Relaxed surfaces of Bi3O2F5 (Pnma)

Miller indices refer to the conventional cell with roughly a = 5.6 Å, b = 17.5 Å, c = 5.9 Å. A slab's termination, or an adsorbate's site, needn't be the most stable one. Unless it was free, the lattice is the bulk crystal's, which may come from another functional.

A (010) slab (12 Bi, 20 F and 8 O atoms), relaxed in r2SCAN:
40
Lattice="5.5471 0 0 0 6.0141 0 0 0 31.3776" pbc="T T F"
F 2.003 3.888 7.454
F 4.777 5.133 7.454
Bi 3.897 3.318 8.599
Bi 1.124 5.703 8.599
F 5.187 1.253 9.381
F 2.414 1.754 9.381
O 5.53 4.452 9.908
O 2.757 4.569 9.908
Bi 1.481 3.215 11.4
Bi 4.254 5.806 11.4
F 1.018 0.571 11.685
F 3.792 2.436 11.685
O 5.493 4.408 12.708
O 2.719 4.613 12.708
F 4.55 0.731 13.598
F 1.776 2.276 13.598
Bi 3.908 3.199 13.987
Bi 1.135 5.823 13.987
F 2.513 4.391 15.373
F 5.287 4.63 15.373
F 0.26 1.384 16.005
F 3.034 1.623 16.005
Bi 4.412 0.192 17.391
Bi 1.639 2.815 17.391
F 3.771 3.739 17.78
F 0.997 5.283 17.78
O 2.828 1.401 18.67
O 0.054 1.606 18.67
F 1.755 3.579 19.692
F 4.529 5.443 19.692
Bi 1.293 0.208 19.978
Bi 4.066 2.799 19.978
O 2.79 1.445 21.47
O 0.017 1.562 21.47
F 3.133 4.26 21.997
F 0.36 4.761 21.997
Bi 4.423 0.311 22.779
Bi 1.65 2.696 22.779
F 0.771 0.881 23.924
F 3.544 2.126 23.924

A (011) slab (24 Bi, 40 F and 16 O atoms), relaxed in r2SCAN with the first 32 atoms held:
80
Lattice="5.5471 0 0 0 18.6199 0 0 0 26.1229" pbc="T T F"
O 2.678 2.387 10.748
O 0.095 11.697 10.748
F 0.417 9.086 11.316
F 2.356 18.396 11.316
Bi 4.204 4.091 11.408
Bi 4.117 13.401 11.408
F 3.191 9.229 11.734
F 5.13 18.539 11.734
F 4.679 6.518 11.798
F 3.642 15.828 11.798
F 0.982 4.339 12.137
F 1.792 13.649 12.137
Bi 1.09 1.58 12.293
Bi 1.684 10.889 12.293
F 1.905 6.902 12.922
F 0.868 16.212 12.922
F 4.679 2.408 13.201
F 3.642 11.718 13.201
Bi 3.863 7.73 13.829
Bi 4.457 17.04 13.829
F 3.755 4.971 13.986
F 4.565 14.281 13.986
F 1.905 2.792 14.324
F 0.868 12.102 14.324
F 0.417 0.081 14.389
F 2.356 9.391 14.389
Bi 1.43 5.219 14.715
Bi 1.343 14.529 14.715
F 3.191 0.224 14.807
F 5.13 9.534 14.807
O 5.452 6.923 15.375
O 2.869 16.233 15.375
F 2.017 4.851 7.239
F 0.757 14.161 7.239
Bi 3.788 5.767 8.183
Bi 4.533 15.077 8.183
F 3.846 2.716 8.385
F 4.474 12.026 8.385
F 1.832 0.863 8.74
F 2.437 7.362 8.681
F 0.942 10.173 8.74
F 0.337 16.672 8.681
Bi 1.403 3.23 9.033
Bi 1.371 12.54 9.033
F 5.083 7.556 9.156
F 3.237 16.866 9.156
O 5.441 4.975 9.677
O 2.879 14.285 9.677
Bi 3.806 0.826 9.762
O 2.699 4.979 9.825
Bi 4.515 10.136 9.762
O 0.075 14.289 9.825
O 5.461 2.357 10.596
Bi 1.04 6.669 10.571
O 2.859 11.667 10.596
Bi 1.734 15.979 10.571
O 2.688 6.953 15.527
O 0.086 16.263 15.527
Bi 3.813 2.641 15.552
Bi 4.507 11.95 15.552
O 5.472 4.33 16.298
O 2.848 13.64 16.298
O 2.668 4.335 16.446
Bi 1.032 8.484 16.361
O 0.106 13.645 16.446
Bi 1.742 17.794 16.361
F 2.31 1.754 16.967
F 0.464 11.064 16.967
Bi 4.176 6.08 17.09
Bi 4.144 15.39 17.09
F 5.211 1.948 17.442
F 4.605 8.447 17.383
F 3.11 11.258 17.442
F 3.716 17.757 17.383
F 1.073 6.594 17.738
F 1.701 15.904 17.738
Bi 1.014 3.543 17.94
Bi 1.76 12.853 17.94
F 4.79 4.459 18.884
F 3.53 13.769 18.884
